Relaxed structures from a DFT study of one CO molecule in hydrogenated amorphous silicon, with 10% H (modelled as H12Si108)

They can include metastable forms, forms that only their symmetry keeps from distorting, and reference structures, such as a clean host or a free molecule. Many lattices were held, and may come from another functional. Learned potentials proposed many of the starting structures, and made any amorphous part.

A cell of the film with one added CO (1 C, 12 H, 1 O and 108 Si atoms), relaxed in r2SCAN+rVV10:
122
Lattice="13.2892 -0.4095 0.0703 -0.408 13.0607 -0.1195 0.0644 -0.1199 13.4596" pbc="T T T"
Si 1.004 12.87 -0.016
Si 10.599 8.296 0.425
Si 4.32 8.367 0.4
Si 9.891 10.552 0.353
Si 4.527 11.737 0.453
Si 6.634 12.683 0.469
Si 1.465 3.196 0.793
Si 8.901 6.66 0.8
Si 7.591 10.556 0.772
Si 3.586 0.492 0.875
Si 9.895 2.315 0.922
Si 4.285 6.097 0.982
Si 7.545 1.922 1.176
Si 10.237 4.643 1.442
Si 12.632 4.776 1.449
Si 0.439 1.25 1.662
Si 1.468 9.911 1.937
Si 3.849 10.069 1.969
Si 11.446 1.031 2.166
Si 10.74 11.727 2.204
Si 11.561 8.35 2.531
Si 2.124 4.016 2.895
Si 7.929 7.366 2.859
Si 12.615 10.394 2.857
Si 6.372 3.141 3.017
Si 3.21 6.074 3.021
Si 12.854 6.477 3.031
Si 7.427 9.799 2.977
Si 1.667 7.845 3.128
Si 3.731 0.542 3.215
Si 4.063 2.8 3.657
Si 1.494 0.591 3.768
Si 10.151 4.237 3.786
Si 5.257 10.064 3.848
Si 6.805 5.439 3.868
Si 9.153 11.252 3.918
Si 11.526 2.364 4.117
Si 9.872 7.869 4.078
Si 0.406 3.538 4.529
Si 4.258 12.045 4.648
Si 11.209 6.071 4.718
Si 0.019 11.871 4.692
Si 4.771 6.197 4.814
Si 7.297 2.151 5.012
H 2.979 11.351 5.041
Si 8.803 0.184 5.243
Si 8.308 4.262 5.24
Si 2.276 8.469 5.317
Si 4.72 8.45 5.482
Si 9.892 9.666 5.52
Si 1.349 1.812 5.81
Si 13.127 4.985 5.87
Si 10.858 1.113 5.975
Si 3.584 2.928 6.009
Si 0.862 10.17 6.001
Si 12.747 -0.218 6.562
Si 3.529 5.224 6.601
Si 1.638 6.606 6.567
Si 5.427 -0.2 6.847
Si 5.685 2.082 6.798
Si 7.986 10.051 6.825
Si 11.923 9.393 6.867
Si 11.255 5.592 7.045
Si 7.272 12.299 6.959
Si 8.965 5.145 7.329
Si 6.258 8.561 7.411
Si 1.739 10.974 7.977
Si 10.432 1.758 8.176
Si 11.915 7.476 8.206
Si 11.738 11.263 8.238
H 0.932 12.191 8.298
Si 7.452 6.679 8.419
Si 3.885 11.738 8.436
C 0.706 3.747 8.52
Si 9.454 10.865 8.469
Si 0.834 7.345 8.617
Si 9.114 -0.031 8.863
Si 6.731 2.709 8.863
Si 8.95 3.422 8.915
H 11.68 1.7 8.989
Si 3.889 5.372 8.953
Si 5.267 9.938 9.059
Si 6.116 4.932 9.35
H 3.113 4.171 9.374
O 0.319 3.605 9.58
Si 1.582 9.284 9.596
H 0.806 6.271 9.655
H 3.315 2.409 10.004
H 11.18 5.323 10.031
Si 10.952 6.796 10.23
Si 8.729 7.449 10.336
Si 8.905 9.792 10.426
Si 3.703 9.04 10.472
Si 2.939 12.509 10.541
Si 12.297 11.231 10.572
H 0.857 1.466 10.835
Si 6.238 1.649 10.933
Si 3.805 6.791 10.9
Si 6.686 10.444 10.864
Si 3.94 1.638 11.116
Si 1.124 0.057 11.244
Si 9.406 0.052 11.202
Si 9.081 3.718 11.311
Si 0.068 9.724 11.332
Si 5.787 5.699 11.512
Si 6.798 12.698 11.599
Si 10.248 11.234 11.673
H 11.857 2.032 11.828
H 9.684 4.998 11.779
H 0.366 5.26 11.827
Si 10.384 1.959 12.091
Si 3.459 10.758 12.054
Si 12.116 7.506 12.155
Si 7.564 6.999 12.365
Si 7.184 3.021 12.627
Si 6.391 9.033 12.766
H 0.838 3.567 13.027
Si 0.279 6.252 12.95
Si 2.65 6.771 12.962
Si 1.381 10.443 13.148
Si 5.243 4.203 13.215
Si 3.637 2.466 13.272

A cell of the film with one added CO (1 C, 12 H, 1 O and 108 Si atoms), relaxed in r2SCAN+rVV10:
122
Lattice="13.2892 -0.4095 0.0703 -0.408 13.0607 -0.1195 0.0644 -0.1199 13.4596" pbc="T T T"
Si 1.007 12.87 -0.018
Si 6.648 12.684 0.276
Si 10.596 8.301 0.42
Si 4.327 8.362 0.395
Si 9.884 10.554 0.359
Si 4.546 11.735 0.43
Si 1.486 3.184 0.799
Si 8.894 6.674 0.796
Si 7.579 10.571 0.753
Si 3.59 0.47 0.907
Si 9.913 2.335 0.89
Si 4.291 6.091 0.977
Si 7.596 1.874 1.167
Si 10.228 4.659 1.441
Si 12.623 4.78 1.454
Si 0.432 1.248 1.657
Si 1.486 9.919 1.939
Si 3.873 10.071 1.963
Si 11.439 1.037 2.148
Si 10.74 11.731 2.21
Si 11.562 8.361 2.523
Si 7.919 7.398 2.849
Si 2.144 4.005 2.9
Si 12.62 10.401 2.856
Si 6.394 3.146 3.033
Si 3.214 6.07 3.017
Si 12.855 6.491 3.02
Si 7.414 9.838 2.988
C 7.693 0.332 3.143
Si 1.674 7.845 3.12
O 6.307 12.753 3.124
Si 3.685 0.504 3.256
Si 4.073 2.766 3.667
Si 1.454 0.599 3.777
Si 10.151 4.251 3.786
Si 6.808 5.466 3.862
Si 5.227 10.053 3.879
Si 9.203 11.234 3.969
Si 11.535 2.379 4.091
Si 9.873 7.874 4.069
Si 0.41 3.539 4.522
Si 11.225 6.08 4.711
Si 0.003 11.863 4.704
Si 4.162 11.993 4.703
Si 4.765 6.182 4.814
Si 7.315 2.264 5.113
H 2.891 11.333 5.161
Si 8.855 0.226 5.283
Si 8.323 4.352 5.26
Si 2.268 8.453 5.315
Si 4.71 8.422 5.484
Si 9.907 9.638 5.555
Si 1.333 1.811 5.829
Si 13.122 4.972 5.872
Si 10.911 1.157 5.977
Si 3.567 2.921 6.015
Si 0.861 10.158 6.001
Si 12.753 -0.221 6.575
Si 3.526 5.216 6.601
Si 1.631 6.593 6.565
Si 5.425 -0.204 6.847
Si 5.658 2.084 6.824
Si 7.981 10.062 6.826
Si 11.937 9.377 6.89
Si 11.258 5.602 7.044
Si 7.282 12.319 6.967
Si 8.965 5.194 7.351
Si 6.25 8.565 7.401
Si 1.74 10.941 7.984
Si 10.478 1.819 8.17
Si 11.933 7.465 8.225
Si 11.746 11.257 8.246
H 0.918 12.147 8.314
Si 7.431 6.699 8.432
Si 3.879 11.735 8.44
Si 9.463 10.869 8.464
Si 0.84 7.294 8.629
Si 9.181 -0.005 8.838
Si 6.726 2.731 8.857
Si 8.944 3.442 8.9
H 11.747 1.851 8.964
Si 3.857 5.359 8.959
Si 5.249 9.922 9.045
H 3.02 4.182 9.344
Si 6.093 4.94 9.349
H 0.792 6.173 9.618
Si 1.579 9.245 9.603
H 3.299 2.42 10.037
H 11.173 5.314 10.035
Si 10.948 6.786 10.235
Si 8.728 7.453 10.338
Si 8.914 9.794 10.421
Si 3.7 9.03 10.479
Si 2.939 12.51 10.542
Si 12.3 11.229 10.581
H 0.854 1.474 10.812
Si 6.688 10.425 10.823
Si 6.239 1.677 10.912
Si 3.803 6.782 10.907
Si 3.945 1.636 11.126
Si 1.125 0.066 11.24
Si 9.439 0.068 11.173
Si 9.071 3.73 11.299
Si 0.066 9.716 11.332
Si 6.805 12.699 11.447
Si 5.788 5.687 11.519
Si 10.247 11.239 11.678
H 11.863 2.067 11.782
H 9.675 5.008 11.772
H 0.363 5.253 11.826
Si 10.396 1.986 12.069
Si 3.446 10.754 12.053
Si 12.112 7.5 12.156
Si 7.56 7 12.36
Si 7.196 3.021 12.636
Si 6.394 9.035 12.752
H 0.861 3.591 13.049
Si 0.275 6.245 12.951
Si 2.649 6.767 12.966
Si 1.372 10.442 13.149
Si 5.247 4.187 13.226
Si 3.652 2.44 13.293
